Relaxed point defects in ThLi2N2 (P-3m1)

Each is one defect in a periodic cell, named by the atoms that it adds and removes. Nearby atoms may have rearranged, and its site needn't be the most stable one. Unless it was free, the lattice is the bulk crystal's, which may come from another functional.

One N vacancy (Li36N35Th18, net moment 1 μB), relaxed in r2SCAN+D4:
89
Lattice="11.0421 0 0 -16.5631 9.5627 0 5.521 3.1876 10.9886" pbc="T T T"
Th 5.521 3.182 0.005
Th -7.366 6.378 0.005
Th -3.676 6.378 0.005
N -5.521 5.313 1.246
N 3.677 2.13 1.254
N 7.365 2.13 1.254
N -1.842 5.307 1.254
N 1.842 5.307 1.254
N -11.042 8.5 1.267
N -7.355 8.501 1.254
N -3.687 8.501 1.254
Li 5.521 1.041 2.224
Li -3.664 4.24 2.207
Li 3.664 4.24 2.207
Li -9.22 7.448 2.224
Li -1.822 7.448 2.224
Li -5.521 7.457 2.207
Li 1.996 0.973 2.303
Li 9.047 0.973 2.303
Li 0 4.429 2.303
Li 0 2.125 3.302
Li 3.726 2.176 3.271
Li 7.316 2.176 3.271
Li -5.521 5.313 3.255
Li -1.907 5.327 3.271
Li 1.907 5.327 3.271
Li -7.34 8.435 3.271
Li -3.702 8.435 3.271
Li -11.042 8.5 3.268
N 3.687 4.254 4.223
N 7.355 4.254 4.223
N -5.521 7.43 4.223
N -1.851 7.432 4.229
N 1.851 7.432 4.229
N -11.042 10.637 4.229
N 0 4.254 4.262
N -7.365 10.623 4.262
N -3.677 10.623 4.262
Th 1.839 3.187 5.494
Th 5.521 3.192 5.503
Th 9.203 3.187 5.494
Th -3.685 6.373 5.503
Th 0 6.374 5.494
Th 3.685 6.373 5.503
Th -9.201 9.563 5.494
Th -5.521 9.564 5.494
Th -1.841 9.563 5.494
N 3.684 2.126 6.756
N 7.358 2.126 6.756
N 11.042 2.125 6.762
N -1.843 5.315 6.756
N 1.843 5.315 6.756
N 5.521 5.313 6.763
N -7.362 8.496 6.756
N -3.68 8.496 6.756
N 0 8.5 6.759
Li 3.677 4.248 7.716
Li 7.365 4.248 7.716
Li 11.042 4.25 7.718
Li -1.865 7.423 7.729
Li 1.865 7.423 7.729
Li 5.521 7.442 7.716
Li -7.361 10.625 7.718
Li -3.681 10.625 7.718
Li 0 10.654 7.729
Li 0 8.5 8.74
Li -5.521 11.688 8.75
Li 1.84 5.287 8.758
Li 5.521 5.313 8.776
Li 9.202 5.287 8.758
Li -3.703 8.513 8.758
Li 3.703 8.513 8.758
Li -9.179 11.7 8.758
Li -1.863 11.7 8.758
N 3.633 4.222 9.702
N 7.409 4.222 9.702
N 11.042 4.258 9.721
N -1.879 7.415 9.737
N 1.879 7.415 9.737
N 5.521 7.493 9.702
N -7.368 10.621 9.721
N -3.674 10.621 9.721
N 0 10.67 9.737
Th 5.521 3.197 10.948
Th 3.689 6.37 10.948
Th 7.353 6.37 10.948
Th 9.205 3.186 10.978
Th 12.879 3.186 10.978
Th -5.521 9.566 10.978
